Relaxed surfaces of ThRuTe (F-43m)

Miller indices refer to the conventional cell with roughly a = 6.7 Å. A slab's termination, or an adsorbate's site, needn't be the most stable one. Unless it was free, the lattice is the bulk crystal's, which may come from another functional.

A (110) slab (7 Ru, 7 Te and 7 Th atoms), relaxed in r2SCAN:
21
Lattice="4.7242 0 0 0 6.681 0 0 0 29.7925" pbc="T T F"
Te 0 3.403 7.662
Th 0 0.024 7.887
Ru 2.362 1.539 8.149
Th 2.362 3.253 10.079
Ru 0 5.134 10.138
Te 2.362 6.583 10.223
Th 0 0.031 12.545
Te 0 3.356 12.519
Ru 2.362 1.698 12.553
Te 2.362 0.013 14.896
Th 2.362 3.361 14.896
Ru 0 5.033 14.896
Th 0 0.031 17.247
Ru 2.362 1.698 17.239
Te 0 3.356 17.273
Te 2.362 6.583 19.57
Th 2.362 3.253 19.713
Ru 0 5.134 19.655
Ru 2.362 1.539 21.644
Th 0 0.024 21.905
Te 0 3.403 22.131

A (100) slab (10 Ru, 10 Te and 10 Th atoms), relaxed in r2SCAN:
30
Lattice="6.681 0 0 0 6.681 0 0 0 32.3224" pbc="T T F"
Ru 1.67 5.011 8.411
Te 3.432 0.092 9.474
Te 6.589 3.249 9.474
Th 3.276 3.405 9.497
Th 0.064 6.616 9.497
Ru 1.67 1.67 11.191
Ru 5.011 5.011 11.191
Te 6.672 0.009 12.816
Th 0.007 3.348 12.817
Te 3.349 3.332 12.816
Th 3.333 6.674 12.817
Ru 5.011 1.67 14.483
Ru 1.67 5.011 14.504
Th 0 0 16.161
Te 3.342 0 16.161
Th 3.34 3.34 16.161
Te 6.68 3.34 16.161
Ru 1.67 1.67 17.819
Ru 5.011 5.011 17.839
Th 3.333 0.007 19.505
Th 0.007 3.333 19.505
Te 3.349 3.349 19.506
Te 6.672 6.672 19.506
Ru 5.011 1.67 21.132
Ru 1.67 5.011 21.131
Th 0.064 0.064 22.826
Th 3.276 3.276 22.826
Te 6.589 3.432 22.848
Te 3.432 6.589 22.848
Ru 1.67 1.67 23.911

A (331) slab (20 Ru, 20 Te and 20 Th atoms), relaxed in r2SCAN with the first 28 atoms held:
60
Lattice="9.4483 0 0 2.3621 10.2961 0 0 0 30.9472" pbc="T T F"
Te 4.724 4.335 12.408
Te 9.448 4.335 12.408
Ru 2.362 2.709 12.791
Ru 7.086 2.709 12.791
Th 4.724 1.084 13.175
Th 9.448 1.084 13.175
Te 2.362 8.128 13.941
Te 7.086 8.128 13.941
Ru 4.724 6.503 14.324
Ru 9.448 6.503 14.324
Th 2.362 4.877 14.707
Th 7.086 4.877 14.707
Te 2.362 1.626 15.474
Te 7.086 1.626 15.474
Ru 0 0 15.857
Ru 4.724 0 15.857
Th 4.724 8.67 16.24
Th 9.448 8.67 16.24
Te 4.724 5.419 17.006
Te 9.448 5.419 17.006
Ru 2.362 3.793 17.389
Ru 7.086 3.793 17.389
Th 4.724 2.168 17.773
Th 9.448 2.168 17.773
Te 2.362 9.212 18.539
Te 7.086 9.212 18.539
Ru 4.724 7.587 18.922
Ru 9.448 7.587 18.922
Te 4.737 3.206 7.596
Ru 6.877 1.548 8.549
Th 4.716 0.058 8.642
Th 9.442 0.242 8.626
Ru 2.602 1.567 8.553
Te 2.352 7.199 9.138
Te 7.081 7.115 9.205
Th 7.087 3.833 10.017
Th 2.372 3.86 10.015
Ru 4.767 5.334 9.957
Ru 9.487 5.526 10.059
Ru 2.369 9.433 10.939
Te 2.371 0.545 10.954
Te 7.076 0.543 10.963
Ru 7.064 9.283 11.286
Th 4.709 7.542 11.543
Th 9.453 7.546 11.544
Th 2.349 5.88 19.39
Th 7.098 5.879 19.396
Te 2.369 2.524 20.025
Te 7.075 2.528 20.026
Ru 9.443 1.046 20.308
Ru 4.723 1.049 20.379
Th 4.711 9.606 20.926
Th 9.463 9.604 20.933
Ru 2.202 4.524 21.705
Ru 7.209 4.534 21.706
Te 4.71 6.461 21.711
Te 9.457 6.451 21.761
Th 9.447 3.126 22.274
Th 4.722 3.203 22.256
Te 4.722 0.101 23.039

A (111) slab (8 Ru, 8 Te and 8 Th atoms), relaxed in r2SCAN with the first 10 atoms held:
24
Lattice="4.7242 0 0 0 8.1825 0 0 0 31.049" pbc="T T F"
Ru 0 0 12.632
Ru 2.362 4.091 12.632
Th 0 2.727 13.596
Th 2.362 6.819 13.596
Te 0 0 15.525
Te 2.362 4.091 15.525
Ru 0 2.727 16.489
Ru 2.362 6.819 16.489
Th 2.362 1.364 17.453
Th 0 5.455 17.453
Te 0 2.587 7.823
Ru 2.362 1.584 9.037
Ru 0 5.303 9.15
Th 2.362 4.147 9.664
Th 0 8.064 9.688
Te 2.362 1.366 11.663
Te 0 5.445 11.759
Te 0 2.696 19.407
Te 2.362 6.835 19.419
Ru 2.362 1.421 20.292
Ru 0 5.391 20.256
Th 2.362 4.109 21.36
Th 0 8.178 21.413
Te 2.362 1.343 23.112
